Relaxed crystal structures

Ca3TlN (Pm-3m), relaxed in PBEsol:
{"group": "Pm-3m", "cell": {"a": 4.876}, "sites": [["Ca", "3c", 0, 0.5, 0.5], ["Tl", "1a", 0, 0, 0], ["N", "1b", 0.5, 0.5, 0.5]]}

Cr3RhN (Pm-3m), relaxed in PBEsol:
{"group": "Pm-3m", "cell": {"a": 3.778}, "sites": [["Cr", "3c", 0, 0.5, 0.5], ["Rh", "1a", 0, 0, 0], ["N", "1b", 0.5, 0.5, 0.5]]}
